Relaxed structures: Im-3m Ta(110) on R-3m RbTmS2(10-14)

9 cells of Ta(110) on 2 of RbTmS2(10-14), with [1-12] along [1-210]; the film is strained by +3.8% and −1.3% in the plane and −1.2% along its normal. The learned potential PET-MAD placed the film on the substrate, for up to three pairs of terminations. DFT then relaxed up to 6 Å on each side of the interface, with the rest of the substrate held and the rest of the film rigid, and the same atoms of each slab alone.

The interface (Rb14S28Ta45Tm14), relaxed in r2SCAN+rVV10:
101
Lattice="7.9634 0 0 0 8.8867 0 0 0 43.2" pbc="T T F"
S 1.992 0.661 6.625
S 5.974 0.661 6.625
Rb 0.005 6.9 6.567
Rb 3.987 6.9 6.567
Tm 0 2.396 7.071
Tm 3.982 2.396 7.071
S 1.991 4.309 7.059
S 5.972 4.309 7.059
S 0 2.485 9.72
S 3.982 2.485 9.72
Tm 1.99 4.403 9.825
Tm 5.972 4.403 9.825
Rb 1.993 8.766 9.818
Rb 5.974 8.766 9.818
S -0.001 6.242 10.035
S 3.981 6.242 10.035
S 1.991 4.356 12.611
S 5.973 4.356 12.611
Rb 0 1.751 12.843
Rb 3.982 1.751 12.843
Tm 0 6.194 12.843
Tm 3.982 6.194 12.843
S 1.991 8.032 13.075
S 5.973 8.032 13.075
S 0 6.14 15.562
S 3.982 6.14 15.562
Rb 1.991 3.535 15.794
Rb 5.973 3.535 15.794
Tm 1.991 7.978 15.794
Tm 5.973 7.978 15.794
S 0 0.929 16.026
S 3.982 0.929 16.026
S 1.991 7.924 18.513
S 5.973 7.924 18.513
Tm 0 0.875 18.745
Tm 3.982 0.875 18.745
Rb 0 5.319 18.745
Rb 3.982 5.319 18.745
S 1.991 2.713 18.977
S 5.973 2.713 18.977
S 4.017 0.858 21.433
S 7.915 0.859 21.469
Tm 5.962 2.71 21.554
Tm 1.989 2.672 21.771
Rb 1.956 7.128 21.81
Rb 5.986 7.087 21.771
S 3.996 4.517 22.006
S 7.922 4.475 22.072
S 2.05 2.421 24.434
Rb 4.056 8.809 24.384
Rb 7.782 0.116 24.556
Tm 0.145 4.335 24.825
Tm 3.858 4.34 24.753
S 5.93 6.086 25.42
S 1.777 6.431 25.428
S 6.002 2.708 25.568
Ta 2.301 2.254 27.157
Ta 5.146 4.399 27.396
Ta 7.748 6.258 27.352
Ta 4.966 1.349 27.509
Ta 2.442 5.079 27.506
Ta 5.074 7.35 27.497
Ta 2.375 8.174 27.456
Ta 7.723 3.26 27.576
Ta 7.712 0.288 27.728
Ta 3.685 0.317 29.744
Ta 6.372 2.284 29.741
Ta 3.723 3.275 29.665
Ta 6.392 5.265 29.697
Ta 3.72 6.249 29.718
Ta 1.07 7.21 29.709
Ta 1.101 1.323 29.753
Ta 1.089 4.269 29.765
Ta 6.348 8.205 29.765
Ta 7.704 0.317 32.017
Ta 5.05 1.304 32.017
Ta 2.395 2.292 32.017
Ta 7.704 3.279 32.017
Ta 5.05 4.267 32.017
Ta 2.395 5.254 32.017
Ta 7.704 6.241 32.017
Ta 5.05 7.229 32.017
Ta 2.395 8.216 32.017
Ta 3.723 0.317 34.358
Ta 1.068 1.304 34.358
Ta 6.377 2.292 34.358
Ta 3.723 3.279 34.358
Ta 1.068 4.266 34.358
Ta 6.377 5.254 34.358
Ta 3.723 6.241 34.358
Ta 1.068 7.229 34.358
Ta 6.377 8.216 34.358
Ta 7.705 0.313 36.535
Ta 5.05 1.3 36.535
Ta 2.396 2.288 36.535
Ta 7.705 3.275 36.535
Ta 5.05 4.262 36.535
Ta 2.396 5.25 36.535
Ta 7.705 6.237 36.535
Ta 5.05 7.225 36.535
Ta 2.396 8.212 36.535

The strained slab of Im-3m Ta(110) alone (Ta45), relaxed in r2SCAN+rVV10:
45
Lattice="7.9634 0 0 0 8.8867 0 0 0 22.4" pbc="T T F"
Ta 7.692 0.338 6.701
Ta 5.037 1.326 6.701
Ta 2.382 2.312 6.702
Ta 7.691 3.299 6.701
Ta 5.037 4.287 6.701
Ta 2.383 5.276 6.701
Ta 7.692 6.262 6.701
Ta 5.037 7.249 6.701
Ta 2.382 8.236 6.701
Ta 3.71 0.338 8.908
Ta 1.055 1.325 8.908
Ta 6.364 2.313 8.908
Ta 3.71 3.3 8.908
Ta 1.055 4.287 8.908
Ta 6.364 5.275 8.908
Ta 3.71 6.262 8.908
Ta 1.055 7.25 8.908
Ta 6.364 8.237 8.908
Ta 7.691 0.338 11.201
Ta 5.037 1.325 11.201
Ta 2.382 2.312 11.201
Ta 7.691 3.3 11.201
Ta 5.037 4.287 11.201
Ta 2.382 5.275 11.201
Ta 7.691 6.262 11.201
Ta 5.037 7.25 11.201
Ta 2.382 8.237 11.201
Ta 3.71 0.337 13.542
Ta 1.055 1.325 13.542
Ta 6.364 2.312 13.542
Ta 3.71 3.3 13.542
Ta 1.055 4.287 13.542
Ta 6.364 5.274 13.542
Ta 3.71 6.262 13.542
Ta 1.055 7.249 13.542
Ta 6.364 8.237 13.542
Ta 7.692 0.334 15.719
Ta 5.038 1.321 15.719
Ta 2.383 2.308 15.719
Ta 7.692 3.296 15.719
Ta 5.038 4.283 15.719
Ta 2.383 5.271 15.719
Ta 7.692 6.258 15.719
Ta 5.038 7.245 15.719
Ta 2.383 8.233 15.719
